Relaxed point defects in VNi (P4/mmm)

Each is one defect in a periodic cell, named by the atoms that it adds and removes. Nearby atoms may have rearranged, and its site needn't be the most stable one. Unless it was free, the lattice is the bulk crystal's, which may come from another functional.

One V vacancy (Ni32V31, net moment 0.5 μB), relaxed in r2SCAN:
63
Lattice="-9.9901 0 0 0 -9.9901 0 4.995 4.995 7.4225" pbc="T T T"
V 0 -7.682 0
V -7.477 -7.492 0
V -4.995 -7.504 0
V -2.513 -7.492 0
V -7.498 -4.995 0
V -4.995 -4.995 0
V -2.492 -4.995 0
V 0 -4.995 0
V -7.477 -2.498 0
V -4.995 -2.486 0
V -2.513 -2.498 0
V 0 -2.308 0
V -7.664 0 0
V -4.995 0 0
V -2.326 0 0
Ni -8.755 -6.258 1.833
Ni -1.236 -6.258 1.833
Ni -6.246 -6.247 1.844
Ni -3.744 -6.247 1.844
Ni -8.755 -3.732 1.833
Ni -6.246 -3.743 1.844
Ni -3.744 -3.743 1.844
Ni -1.236 -3.732 1.833
Ni -6.256 -1.234 1.839
Ni -3.734 -1.234 1.839
Ni -6.256 1.234 1.839
Ni -3.734 1.234 1.839
Ni -1.238 -1.238 1.877
Ni 1.238 -1.238 1.877
Ni -1.238 1.238 1.877
Ni 1.238 1.238 1.877
V -4.995 -7.509 3.672
V -7.51 -4.995 3.67
V -4.995 -4.995 3.71
V -2.48 -4.995 3.67
V 0 -4.995 3.703
V -4.995 -2.481 3.672
V -2.498 -2.498 3.711
V 2.498 -2.498 3.711
V -4.995 0 3.72
V 0 0 3.713
V -2.498 2.498 3.711
V 2.498 2.498 3.711
V 0 -2.514 3.751
V -2.515 0 3.753
V 2.515 0 3.753
V 0 2.514 3.751
Ni -6.233 -6.233 5.545
Ni -3.757 -6.233 5.545
Ni -6.233 -3.757 5.545
Ni -3.757 -3.757 5.545
Ni -1.261 -6.229 5.583
Ni 1.261 -6.229 5.583
Ni -1.261 -3.761 5.583
Ni 1.261 -3.761 5.583
Ni -3.759 -1.263 5.59
Ni -1.251 -1.252 5.578
Ni 1.251 -1.252 5.578
Ni 3.759 -1.263 5.59
Ni -3.759 1.263 5.59
Ni -1.251 1.252 5.578
Ni 1.251 1.252 5.578
Ni 3.759 1.263 5.59

One Ni vacancy (Ni31V32), relaxed in r2SCAN:
63
Lattice="-9.9901 0 0 0 -9.9901 0 4.995 4.995 7.4225" pbc="T T T"
V -7.499 -7.499 0.048
V 0.006 -7.499 0.048
V -7.499 0.006 0.048
V 0.006 0.006 0.048
Ni -6.249 -6.249 1.856
Ni -3.746 -6.244 1.856
Ni -1.243 -6.249 1.856
Ni 1.249 -6.214 1.856
Ni -6.244 -3.746 1.856
Ni -3.746 -3.746 1.856
Ni -1.248 -3.746 1.856
Ni 1.249 -3.746 1.856
Ni 1.249 -1.279 1.856
Ni -6.249 -1.243 1.856
Ni -3.746 -1.248 1.856
Ni -1.243 -1.243 1.856
Ni -6.214 1.249 1.856
Ni -3.746 1.249 1.856
Ni -1.279 1.249 1.856
V -7.499 -7.499 3.663
V 0.006 -7.499 3.663
V -4.991 -4.991 3.715
V -2.502 -4.991 3.715
V -0.003 -5.001 3.719
V 2.501 -5.001 3.719
V -4.991 -2.502 3.715
V -2.502 -2.502 3.715
V -0.003 -2.492 3.719
V 2.501 -2.492 3.719
V -7.499 0.006 3.663
V -5.001 -0.003 3.719
V -2.492 -0.003 3.719
V 0.006 0.006 3.663
V -5.001 2.501 3.719
V -2.492 2.501 3.719
Ni 1.249 1.249 5.544
Ni 1.249 -6.251 5.551
Ni -3.746 -3.746 5.59
Ni -1.256 -3.746 5.583
Ni 1.249 -3.746 5.567
Ni 3.754 -3.746 5.583
Ni -3.746 -1.256 5.583
Ni -1.249 -1.249 5.567
Ni 1.249 -1.241 5.551
Ni 3.746 -1.249 5.567
Ni -6.251 1.249 5.551
Ni -3.746 1.249 5.567
Ni -1.241 1.249 5.551
Ni -1.249 3.746 5.567
Ni 3.746 3.746 5.567
Ni -3.746 3.754 5.583
V -0.006 -4.998 7.415
V 2.503 -4.998 7.415
V -0.006 -2.494 7.415
V 2.503 -2.494 7.415
V -4.998 -0.006 7.415
V -2.494 -0.006 7.415
V 0.004 0.004 7.418
V 2.493 0.004 7.418
V -4.998 2.503 7.415
V -2.494 2.503 7.415
V 0.004 2.493 7.418
V 2.493 2.493 7.418
